Relaxed point defects in YBi3O6 (R-3)

Each is one defect in a periodic cell, named by the atoms that it adds and removes. Nearby atoms may have rearranged, and its site needn't be the most stable one. Unless it was free, the lattice is the bulk crystal's, which may come from another functional.

One interstitial Cu atom (Bi18CuO36Y6, charge +1), loosely relaxed in r2SCAN:
61
Lattice="5.1894 -8.9883 0 -5.1894 -8.9883 0 0 0 -11.1256" pbc="T T T"
Y -0.006 -17.952 -11.084
O 1.849 -12.111 -10.454
O -1.077 -13.714 -10.429
O -1.039 -10.33 -10.434
O 3.266 -8.867 -9.8
Bi 1.023 -8.256 -9.737
O -4.243 -7.482 -9.67
Bi -2.463 -5.786 -9.713
Bi 1.436 -4.032 -9.737
O 0.782 -1.606 -9.688
Y -0.055 -12.009 -9.301
O 1.663 -6.301 -9.087
O -0.627 -4.476 -9.116
Bi 3.394 -10.926 -9.008
Bi -0.883 -15.513 -8.852
O -1.15 -7.306 -8.853
Bi -2.666 -9.495 -8.8
O 0.329 -13.834 -8.037
O -1.777 -11.418 -7.988
O 1.368 -10.698 -8.046
Y 0.069 -5.981 -7.457
Cu 0.144 -2.765 -7.074
O 4.083 -10.367 -6.935
O 1.259 -4.217 -6.799
O -0.581 -16.049 -6.597
O -3.205 -9.496 -6.593
O 0.936 -7.641 -6.166
Bi 0.768 -14.429 -6.006
Bi -2.385 -11.561 -5.977
Bi 1.565 -9.994 -5.991
O -1.496 -5.829 -5.832
Y -5.152 -9.014 -5.517
O -0.441 -10.438 -5.229
O -0.877 -13.446 -5.066
Bi -1.638 -7.874 -5.095
Bi 2.542 -6.548 -5.099
Bi -1.128 -3.684 -4.903
O 1.982 -12.055 -4.765
O -3.751 -7.536 -4.469
O 3.323 -8.426 -4.412
O 0.253 -1.83 -4.238
Y 0.031 -11.984 -3.627
O -1.388 -7.346 -3.013
O 1.781 -6.591 -3.04
O -0.575 -4.176 -2.887
O -1.713 -11.66 -2.225
Bi 2.621 -8.506 -2.205
Bi -3.464 -7.037 -2.242
Bi 0.749 -2.426 -2.21
O 0.585 -13.574 -2.081
O 1.035 -10.651 -2.056
Y 0.004 -6.04 -1.744
Bi -1.461 -14.038 -1.369
Bi 2.393 -12.215 -1.354
O -3.449 -9.091 -1.406
O -0.889 -16.324 -1.31
O 4.141 -10.51 -1.254
Bi -1.08 -9.773 -1.348
O 0.909 -7.813 -0.669
O 1.156 -4.459 -0.664
O -1.97 -6.055 -0.623

One interstitial Cu atom (Bi18CuO36Y6, charge +3), loosely relaxed in r2SCAN:
61
Lattice="5.1894 -8.9883 0 -5.1894 -8.9883 0 0 0 -11.1256" pbc="T T T"
O 1.908 -12.664 -10.436
O -0.35 -10.096 -10.365
O 0.642 -15.805 -10.312
O -1.485 -13.357 -10.307
Bi -2.683 -5.634 -9.817
Bi 1.036 -8.397 -9.702
Bi 1.52 -4.11 -9.704
O 0.641 -1.246 -9.387
Y 0.103 -12.011 -9.285
O 3.903 -8.562 -9.217
Bi -2.232 -9.483 -8.985
O 1.517 -6.121 -8.953
Bi -0.931 -15.288 -8.859
Bi 3.615 -11.187 -8.896
O -0.783 -4.28 -8.667
O -0.655 -7.952 -8.432
O 1.522 -10.691 -8.169
O 0.768 -13.888 -8.145
O -1.635 -11.291 -8.079
Cu -4.972 -8.905 -8.149
Y -0.124 -6.039 -7.389
O -3.503 -9.328 -7.066
O -0.119 -16.43 -7.02
O 3.928 -10.537 -6.784
Bi 1.849 -10.131 -6.062
Bi 1.02 -14.419 -6.005
Bi -2.561 -11.546 -6.02
O -1.93 -5.583 -6.017
O 1.003 -4.681 -5.922
O 0.578 -7.46 -5.672
Y -5.095 -9.028 -5.322
O -1.312 -13.24 -5.206
O 1.73 -12.183 -5.202
O -0.871 -10.352 -5.093
Bi -1.103 -3.744 -5.102
Bi -1.347 -8.177 -5.039
Bi 2.374 -6.073 -5.042
O 0.987 -16.226 -4.392
O -3.896 -10.571 -4.296
O 3.384 -9.455 -4.287
Y -0.086 -11.988 -3.744
O -1.132 -4.376 -3.081
O -0.953 -7.781 -3.011
O 1.866 -5.775 -3.04
O 0.705 -13.682 -2.431
O 0.926 -10.527 -2.351
Bi 2.653 -8.897 -2.386
O -1.883 -11.961 -2.278
Bi -3.896 -6.852 -2.336
Bi 1.193 -2.296 -2.292
Y -0.092 -6.007 -1.898
O -0.706 -16.494 -1.781
Bi 2.51 -12.526 -1.513
Bi -1.804 -13.995 -1.401
Bi -0.823 -9.491 -1.406
O -3.49 -9.482 -1.275
O 3.781 -10.241 -1.156
O -1.979 -5.53 -0.747
O 1.271 -4.65 -0.624
O 0.317 -7.784 -0.535
Y -0.039 -17.853 -0.052

One interstitial Cu atom (Bi18CuO36Y6, charge -1), loosely relaxed in r2SCAN:
61
Lattice="5.1894 -8.9883 0 -5.1894 -8.9883 0 0 0 -11.1256" pbc="T T T"
O -0.588 -9.998 -10.461
O -1.349 -13.412 -10.409
O 1.77 -12.511 -10.411
O 3.298 -8.744 -10.071
O -4.134 -7.245 -9.933
Bi 0.741 -8.355 -9.76
Bi 1.646 -3.931 -9.671
Bi -2.444 -5.599 -9.621
O 0.644 -1.338 -9.57
Y -0.072 -11.935 -9.287
Bi 3.322 -10.698 -9.124
Bi -0.914 -15.415 -8.864
Bi -2.745 -9.404 -8.757
O -0.928 -7.201 -8.824
O -0.615 -4.278 -8.717
O 2.01 -5.724 -8.486
O -2.025 -11.425 -8.296
O 1.252 -10.345 -8.325
O 0.215 -13.743 -8
Cu 0.021 -2.847 -7.422
Y 0.152 -5.879 -7.29
O 3.891 -10.228 -7.072
O -0.463 -16.155 -6.821
O -3.231 -9.332 -6.677
Bi -3.025 -11.693 -6.073
Bi 0.833 -14.552 -5.978
O 0.698 -7.675 -5.961
Bi 1.65 -9.962 -5.913
O -1.56 -5.742 -5.781
Y -0.007 -0.057 -5.624
O 1.237 -4.841 -5.486
O 1.795 -12.149 -5.095
Bi -1.321 -8.102 -5.111
Bi 2.614 -6.354 -4.953
Bi -1.145 -3.776 -4.999
O -0.859 -13.801 -4.861
O -0.25 -10.04 -4.675
O 3.206 -9.102 -4.395
O -4.169 -7.415 -4.427
O 0.834 -1.736 -4.331
Y -0.025 -12.046 -3.722
O -1.193 -7.561 -3.049
O -0.809 -4.247 -2.959
O 2.007 -6.353 -2.918
Bi -3.705 -7.009 -2.408
O 0.908 -13.661 -2.339
O -1.787 -11.951 -2.265
Bi 2.8 -8.823 -2.283
Bi 0.99 -2.253 -2.281
O 1.08 -10.737 -2.096
Y -0.009 -6.03 -1.868
O -0.597 -16.464 -1.722
O 4.218 -10.33 -1.488
Bi -0.79 -9.61 -1.52
O -3.441 -9.298 -1.526
Bi -1.719 -13.991 -1.4
Bi 2.485 -12.501 -1.36
O 0.488 -7.941 -0.761
O 1.413 -4.81 -0.626
O -1.788 -5.594 -0.51
Y 0.085 -17.824 -0.021

One interstitial Cu atom (Bi18CuO36Y6, atomic moments summing to 0.7 μB), relaxed in r2SCAN:
61
Lattice="5.1894 -8.9883 0 -5.1894 -8.9883 0 0 0 -11.1256" pbc="T T T"
Y -0.005 -17.936 -11.086
O 1.837 -11.983 -10.488
O -0.98 -10.266 -10.489
O -1.135 -13.628 -10.414
O 3.25 -8.853 -9.799
Bi 0.994 -8.264 -9.717
Bi -2.448 -5.736 -9.712
Bi 1.463 -4.068 -9.674
O 0.723 -1.559 -9.657
O -4.262 -7.461 -9.62
Y -0.065 -11.969 -9.304
O 1.62 -6.286 -9.08
O -0.65 -4.456 -9.062
Bi 3.405 -10.897 -8.972
Bi -2.69 -9.436 -8.87
Bi -0.914 -15.503 -8.797
O -1.201 -7.254 -8.81
O 1.322 -10.579 -8.069
O 0.212 -13.772 -7.967
O -1.807 -11.332 -8.048
Y 0.041 -5.991 -7.375
Cu 0.064 -2.908 -6.975
O 1.353 -4.243 -6.939
O 4.05 -10.455 -6.847
O -3.244 -9.46 -6.662
O -0.769 -16.142 -6.638
O 0.806 -7.812 -6.284
Bi 0.885 -14.448 -5.999
Bi -2.502 -11.458 -6.049
Bi 1.436 -9.952 -6.013
O -1.486 -5.782 -5.705
Y -5.166 -9.003 -5.518
O 1.548 -12.467 -5.264
O -0.542 -10.477 -5.233
Bi 2.675 -6.478 -5.111
Bi -1.631 -7.854 -5.048
O -0.858 -13.921 -4.753
Bi -1.291 -3.499 -4.754
O 3.384 -8.382 -4.369
O -3.747 -7.598 -4.396
O 0.493 -1.81 -4.272
Y -0.02 -12.103 -3.696
O -1.342 -7.333 -2.978
O 1.925 -6.537 -2.993
O -0.251 -4.221 -2.957
O -1.729 -11.681 -2.259
O 1.083 -10.697 -2.263
Bi 2.689 -8.489 -2.228
Bi -3.44 -7.006 -2.203
Bi 0.846 -2.449 -2.221
O 0.633 -13.517 -2.006
Y 0.087 -6.042 -1.742
Bi -1.464 -14.007 -1.359
Bi 2.421 -12.181 -1.391
Bi -1.03 -9.754 -1.414
O -0.82 -16.311 -1.317
O 4.186 -10.455 -1.325
O -3.342 -9.005 -1.287
O 0.869 -7.882 -0.67
O -1.904 -6.013 -0.604
O 1.241 -4.502 -0.626

One interstitial Cu atom (Bi18CuO36Y6, charge +2, atomic moments summing to 0.9 μB), loosely relaxed in r2SCAN:
61
Lattice="5.1894 -8.9883 0 -5.1894 -8.9883 0 0 0 -11.1256" pbc="T T T"
Y -5.151 -8.946 -11.084
O -1.037 -13.731 -10.438
O 1.869 -12.116 -10.442
O -1.175 -10.418 -10.362
O 3.305 -8.696 -9.795
O -4.214 -7.372 -9.754
Bi -2.601 -5.874 -9.817
Bi 1.49 -3.948 -9.787
O -4.203 -10.497 -9.729
Bi 1.048 -8.123 -9.746
Y -0.011 -12.046 -9.276
Bi 3.318 -10.851 -9.062
O 1.656 -6.167 -9.093
O -1.08 -7.111 -8.957
Bi -0.915 -15.481 -8.86
Bi -2.553 -9.631 -8.696
O -0.439 -3.986 -8.649
O 0.441 -13.872 -8.05
O 1.344 -10.613 -8.117
O -1.663 -11.498 -7.876
Y 0.055 -5.884 -7.44
Cu 0.301 -2.709 -7.273
O 3.977 -10.525 -6.944
O -3.674 -10.161 -6.727
O 1.411 -4.198 -6.678
O -0.576 -16.07 -6.61
O 0.949 -7.61 -6.224
Bi 0.822 -14.512 -6.007
Bi 1.576 -9.944 -6.015
Bi -2.294 -11.748 -5.866
O -1.491 -5.887 -5.835
Y 5.12 -9.072 -5.529
O -0.365 -10.395 -5.173
Bi -1.592 -7.907 -5.152
Bi 2.53 -6.537 -5.109
O -0.784 -13.478 -5.035
Bi -1.116 -3.582 -4.938
O -3.72 -7.69 -4.653
O 2.058 -11.968 -4.64
O 3.246 -8.432 -4.446
O -0.018 -1.796 -4.137
Y 0.101 -11.945 -3.599
O -1.37 -7.427 -3.102
O 1.746 -6.595 -3.059
O -0.614 -4.193 -2.947
Bi -3.474 -7.087 -2.345
O -1.681 -11.653 -2.203
Bi 2.587 -8.47 -2.194
Bi 0.68 -2.494 -2.178
O 0.59 -13.605 -2.065
O 1.055 -10.626 -1.975
Y -0.064 -6.057 -1.8
O -0.842 -16.313 -1.351
Bi -1.381 -14.071 -1.384
O -3.451 -9.085 -1.438
Bi 2.429 -12.179 -1.347
Bi -1.151 -9.8 -1.287
O 4.167 -10.569 -1.123
O 0.986 -7.701 -0.677
O -2.076 -6.24 -0.721
O 0.728 -4.366 -0.566
